Relaxed surfaces of SrCu2O4 (P4/mnc)

Miller indices refer to the conventional cell with roughly a = 6.1 Å, c = 5.3 Å. A slab's termination, or an adsorbate's site, needn't be the most stable one. Unless it was free, the lattice is the bulk crystal's, which may come from another functional.

A (100) slab (8 Cu, 16 O and 4 Sr atoms), relaxed in r2SCAN+U:
28
Lattice="5.2769 0 0 0 6.0857 0 0 0 26.2977" pbc="T T F"
O 1.341 4.995 7.831
O 3.936 4.995 7.831
Cu 0 6.027 8.447
Cu 2.638 6.033 8.532
Sr 2.638 3.084 8.764
O 1.297 0.959 9.239
O 3.98 0.959 9.239
O 1.321 3.969 10.848
O 3.956 3.969 10.848
Sr 0 0.066 11.481
Cu 0 3.1 11.749
Cu 2.638 3.102 11.751
O 1.32 2.183 12.596
O 3.957 2.183 12.596
O 1.319 5.226 13.702
O 3.958 5.226 13.702
Cu 0 0.059 14.546
Cu 2.638 0.057 14.549
Sr 2.638 3.109 14.817
O 1.318 0.926 15.45
O 3.959 0.926 15.45
O 1.342 4.002 17.059
O 3.935 4.002 17.059
Sr 0 0.041 17.534
Cu 0 2.99 17.765
Cu 2.638 2.984 17.851
O 1.297 1.952 18.467
O 3.98 1.952 18.467

A (112) slab (20 Cu, 40 O and 10 Sr atoms), relaxed in r2SCAN+U:
70
Lattice="8.6065 0 0 0 10.0954 0 0 0 26.6466" pbc="T T F"
O 6.576 5.36 8.107
Cu 8.042 4.24 8.33
Cu 7.057 7.079 8.506
O 4.87 9.073 8.63
O 3.684 9.832 8.581
O 1.012 3.572 8.727
O 3.43 4.303 8.8
Sr 3.941 6.677 9.038
O 7.487 8.749 8.955
Sr 4.248 2.14 9.297
O 6.816 3.145 9.277
O 2.093 7.837 9.779
Cu 2.022 4.564 9.882
Cu 6.263 4.774 9.861
Cu 6.188 9.63 9.852
Cu 2.542 9.539 10.063
O 2.233 1.279 10.422
O 6.066 6.509 10.401
O 7.459 0.265 11.001
O 5.005 0.367 10.987
O 0.672 5.149 11.013
Sr 8.541 2.694 11.129
O 3.168 5.264 11.109
Sr 8.578 8.053 11.163
O 6.123 4.275 11.599
O 2.025 9.293 11.801
Cu 2.102 0.941 12.204
Cu 6.256 0.948 12.172
Cu 1.871 5.936 12.185
Cu 6.244 6.028 12.165
O 2.055 2.696 12.666
O 6.297 7.763 12.72
O 5.009 1.614 13.323
O 7.515 1.614 13.323
Sr 4.115 4.201 13.301
O 0.628 6.661 13.323
O 3.108 6.661 13.323
Sr 4.115 9.122 13.346
O 6.297 5.559 13.926
O 2.055 0.531 13.981
Cu 2.102 2.286 14.442
Cu 6.256 2.279 14.475
Cu 6.244 7.295 14.482
Cu 1.871 7.386 14.462
O 2.025 4.029 14.846
O 6.123 9.048 15.047
Sr 8.541 0.533 15.518
Sr 8.578 5.27 15.483
O 3.168 8.058 15.537
O 7.459 2.962 15.646
O 0.672 8.173 15.633
O 5.005 2.86 15.659
O 2.233 1.948 16.224
O 6.066 6.814 16.246
Cu 2.542 3.784 16.584
Cu 6.188 3.692 16.794
Cu 6.263 8.549 16.785
Cu 2.022 8.759 16.765
O 2.093 5.485 16.867
Sr 4.248 1.087 17.35
O 6.816 0.082 17.37
Sr 3.941 6.645 17.609
O 7.487 4.574 17.692
O 3.43 9.02 17.847
O 1.012 9.75 17.92
O 4.87 4.25 18.017
O 3.684 3.491 18.065
Cu 7.057 6.243 18.141
Cu 8.042 9.082 18.317
O 6.576 7.963 18.539

A (101) slab (12 Cu, 24 O and 6 Sr atoms), relaxed in r2SCAN+U with the first 16 atoms held:
42
Lattice="6.0857 0 0 0 8.0549 0 0 0 27.3605" pbc="T T F"
Cu 0 1.158 11.687
Cu 3.043 5.185 11.687
O 0.885 2.691 12.104
O 2.158 6.718 12.104
O 5.201 1.354 13.263
O 3.927 5.381 13.263
Cu 0 2.886 13.68
Sr 3.043 2.886 13.68
Sr 0 6.914 13.68
Cu 3.043 6.914 13.68
O 2.158 0.392 14.098
O 0.885 4.419 14.098
O 5.201 3.082 15.256
O 3.927 7.11 15.256
Cu 3.043 0.588 15.674
Cu 0 4.615 15.674
O 1.306 7.761 8.155
Cu 1.656 1.462 8.255
O 1.621 3.235 8.299
O 3.373 1.758 9.004
O 5.247 6.186 9.097
Cu 2.828 3.384 9.647
Cu 0.166 7.559 9.61
Sr 3.234 7.409 9.761
Sr 5.986 4.116 9.924
O 2.198 5.035 10.102
O 0.995 1.005 10.21
O 3.862 3.607 11.181
O 5.321 7.627 11.214
O 2.278 2.174 16.147
O 0.819 6.194 16.18
O 4.037 0.741 17.15
O 5.241 4.766 17.259
Sr 2.943 5.685 17.437
Sr 0.192 2.392 17.6
Cu 5.871 6.417 17.713
Cu 3.209 2.241 17.751
O 2.204 3.615 18.263
O 0.33 8.042 18.357
Cu 4.699 0.283 19.105
O 4.664 6.565 19.061
O 4.349 2.039 19.205

A (111) slab (16 Cu, 32 O and 8 Sr atoms), relaxed in r2SCAN+U with the first 21 atoms held:
56
Lattice="8.0549 0 0 3.457 7.2754 0 0 0 28.0417" pbc="T T F"
O 3.636 1.232 12.004
O 8.429 6.393 12.004
O 7.663 2.298 12.702
Sr 5.168 3.266 12.838
Cu 9.196 3.266 12.838
Cu 6.897 6.904 12.838
O 2.674 4.235 12.974
O 1.907 0.14 13.672
O 6.701 5.3 13.672
O 5.935 1.205 14.37
Cu 7.467 2.174 14.506
Cu 5.168 5.812 14.506
Sr 9.196 5.812 14.506
O 9 3.143 14.641
O 4.972 4.208 15.339
O 3.636 6.323 15.339
O 4.206 0.113 16.037
Sr 1.711 1.082 16.173
Cu 5.739 1.082 16.173
Cu 3.44 4.719 16.173
O 7.271 2.05 16.309
O 2.663 1.625 7.45
O 5.088 5.414 7.725
Cu 5.716 7.155 7.799
Cu 9.108 2.266 7.988
Sr 4.561 3.03 7.961
O 7.463 3.07 8.431
O 0.41 0.733 8.868
Cu 6.94 1.554 9.341
O 3.148 4.487 9.354
Cu 4.708 5.486 9.496
Sr 8.294 5.135 9.686
O 6.196 6.538 9.675
O 5.39 2.228 10.121
O 9.902 7.256 10.106
Cu 5.083 0.666 11.046
O 9.414 3.365 11.035
Cu 2.888 4.382 11.154
Sr 1.14 0.674 11.272
O 4.426 5.349 11.311
O 3.271 3.11 16.989
O 9.958 5.203 17.033
O 5.974 6.223 17.676
Cu 7.505 7.201 17.844
Cu 1.738 3.565 17.862
Sr 5.714 3.586 17.948
O 5.56 0.937 17.973
O 1.582 1.898 18.556
O 8.327 4.031 18.84
O 4.216 5.375 19.431
Sr 9.911 6.266 19.356
Cu 5.692 6.271 19.455
Cu 8.209 2.358 19.571
O 7.368 6.923 19.628
O 7.385 1.039 20.547
O 6.711 2.265 20.573

A (103) slab (28 Cu, 56 O and 14 Sr atoms), relaxed in r2SCAN+U with the first 36 atoms held:
98
Lattice="6.0857 0 0 0 19.0045 0 0 0 27.2286" pbc="T T F"
O 5.201 4.638 11.924
O 3.927 14.14 11.924
Sr 0 8.777 12.101
Cu 3.043 8.777 12.101
Cu 0 18.279 12.101
Sr 3.043 18.279 12.101
O 2.158 3.414 12.278
O 0.885 12.916 12.278
O 3.927 1.714 12.769
O 5.201 11.217 12.769
Cu 0 5.854 12.946
Cu 3.043 15.356 12.946
O 0.885 0.491 13.123
O 2.158 9.993 13.123
O 3.927 8.293 13.614
O 5.201 17.796 13.614
Sr 0 2.93 13.791
Cu 3.043 2.93 13.791
Cu 0 12.433 13.791
Sr 3.043 12.433 13.791
O 0.885 7.07 13.968
O 2.158 16.572 13.968
O 5.201 5.37 14.459
O 3.927 14.872 14.459
Cu 0 0.007 14.636
Cu 3.043 9.509 14.636
O 2.158 4.146 14.813
O 0.885 13.649 14.813
O 3.927 2.447 15.304
O 5.201 11.949 15.304
Cu 0 6.586 15.481
Sr 3.043 6.586 15.481
Sr 0 16.088 15.481
Cu 3.043 16.088 15.481
O 0.885 1.223 15.658
O 2.158 10.726 15.658
O 4.69 0.846 7.586
O 3.918 7.548 8.096
O 5.857 0.547 8.2
O 2.313 9.744 8.248
O 4.835 17.125 8.167
Cu 5.231 6.416 8.426
Cu 3.74 15.792 8.44
Cu 3.462 1.73 8.635
O 0.865 6.078 9.025
O 2.058 15.294 9.015
O 4.957 4.655 9.181
Cu 0.792 10.222 9.157
O 4.187 14.072 9.178
Sr 3.414 11.694 9.276
Cu 3.099 8.505 9.388
Cu 5.658 18.12 9.427
O 2.385 2.866 9.668
O 1.024 12.149 9.764
Sr 0.076 2.313 9.971
O 5.34 10.401 10.202
O 4.032 0.999 10.33
Cu 6.045 5.405 10.424
Cu 3.024 14.747 10.431
Sr 2.948 5.324 10.526
Sr 0.061 14.792 10.589
O 0.79 18.939 10.597
O 2.14 9.404 10.663
O 3.898 7.662 10.876
O 5.19 17.137 10.969
Cu 3.106 2.25 11.237
Cu 0.069 11.678 11.233
O 0.949 6.415 11.536
O 2.095 15.869 11.514
O 3.815 8.891 16.168
O 5.202 18.498 16.198
Cu 3.066 3.725 16.348
Sr 6.048 9.922 16.367
Cu 0.166 12.963 16.371
O 2.248 17.308 16.579
O 0.768 7.701 16.694
Sr 2.97 0.833 16.944
O 5.215 5.822 16.865
O 4.113 15.551 16.891
Cu 6.079 0.766 17.212
O 2.166 5.009 17.279
Cu 3.155 10.123 17.367
O 1.255 13.795 17.548
Cu 3.876 17.202 17.679
O 5.435 12.101 17.777
O 3.967 3.376 17.881
Cu 5.581 7.199 18.031
O 1.079 1.844 18.105
Sr 3.586 13.572 18.157
Sr 0.209 4.011 18.374
Cu 1.044 11.982 18.429
Cu 3.566 5.263 18.451
O 2.699 11.374 18.612
O 4.988 0.593 18.726
O 5.386 8.964 18.697
O 4.112 9.331 18.855
O 4.314 18.442 18.932
O 4.856 6.147 19.346

A (111) slab (32 Cu, 64 O and 16 Sr atoms), relaxed in r2SCAN+U with the first 36 atoms held:
112
Lattice="8.6065 0 0 0 13.6182 0 0 0 28.7397" pbc="T T F"
O 2.152 5.006 12.004
O 6.455 11.815 12.004
O 0.901 1.032 12.702
O 3.403 1.032 12.702
O 5.204 7.842 12.702
O 7.706 7.842 12.702
O 6.455 3.868 13.4
O 2.152 10.677 13.4
Cu 2.152 2.055 13.536
Cu 6.455 2.055 13.536
Sr 4.303 5.459 13.536
Cu 2.152 8.864 13.536
Cu 6.455 8.864 13.536
Sr 0 12.268 13.536
O 6.455 0.242 13.672
O 2.152 7.051 13.672
O 0.901 3.077 14.37
O 3.403 3.077 14.37
O 5.204 9.886 14.37
O 7.706 9.886 14.37
O 6.455 5.913 15.068
O 2.152 12.722 15.068
Sr 4.303 0.695 15.204
Cu 2.152 4.1 15.204
Cu 6.455 4.1 15.204
Sr 0 7.504 15.204
Cu 2.152 10.909 15.204
Cu 6.455 10.909 15.204
O 6.455 2.287 15.339
O 2.152 9.096 15.339
O 0.901 5.122 16.037
O 3.403 5.122 16.037
O 5.204 11.931 16.037
O 7.706 11.931 16.037
O 2.152 1.148 16.735
O 6.455 7.957 16.735
O 0.137 2.177 7.702
O 6.301 1.353 8.021
O 2.139 4.485 8.406
Cu 7.212 2.799 8.473
O 6.67 11.079 8.464
Sr 4.247 5.784 8.627
Sr 8.35 13.525 8.557
O 4.509 8.188 8.701
Cu 5.653 9.61 8.743
Cu 1.53 2.683 8.799
O 5.678 3.727 9.074
O 1.881 0.984 9.196
Cu 2.923 8.853 9.353
O 1.414 9.943 9.431
O 8.128 3.989 9.519
O 3.703 10.489 9.537
Sr 4.458 1.457 9.831
O 2.18 6.806 9.986
Cu 6.672 4.822 10.143
Cu 2.27 11.445 10.127
O 6.45 13.299 10.082
Cu 2.128 4.84 10.168
Cu 6.583 11.479 10.228
O 2.406 3.082 10.368
Sr 8.594 8.358 10.444
O 6.444 9.652 10.435
O 5.277 5.758 10.931
O 0.941 12.458 10.924
O 3.398 12.64 10.913
O 7.779 5.927 11.054
Cu 2.141 0.039 11.74
O 6.474 1.823 11.726
O 2.196 8.652 11.747
Cu 6.449 6.833 11.848
Cu 6.425 0.005 11.867
Cu 2.179 6.84 11.854
Sr 0.042 3.476 11.979
Sr 4.335 10.432 12.07
Sr 0.032 2.532 16.67
Sr 4.346 9.488 16.761
Cu 2.145 6.131 16.892
Cu 6.482 6.123 16.886
Cu 2.122 12.959 16.873
O 6.5 4.312 16.993
O 2.17 11.141 17.013
Cu 6.445 12.925 17
O 3.475 7.036 17.686
O 7.702 0.323 17.827
O 5.244 0.505 17.816
O 0.973 7.205 17.809
O 2.141 3.311 18.304
Sr 4.291 4.605 18.296
O 6.709 9.881 18.372
Cu 2.28 1.484 18.512
Cu 6.573 1.519 18.613
Cu 2.369 8.142 18.597
Cu 6.431 8.124 18.571
O 2.146 13.282 18.658
O 6.483 6.157 18.754
Sr 0.155 11.507 18.908
O 8.007 2.474 19.203
O 3.825 8.975 19.221
O 5.717 3.021 19.309
Cu 7.226 4.11 19.387
O 6.184 11.979 19.543
O 1.375 9.237 19.666
Cu 5.833 10.28 19.941
Cu 1.35 3.354 19.996
O 0.206 4.775 20.039
Sr 8.55 7.179 20.113
Sr 4.046 13.057 20.183
O 2.367 1.884 20.275
O 6.443 8.478 20.334
Cu 2.909 10.164 20.267
O 1.998 11.611 20.719
O 4.44 10.786 21.038
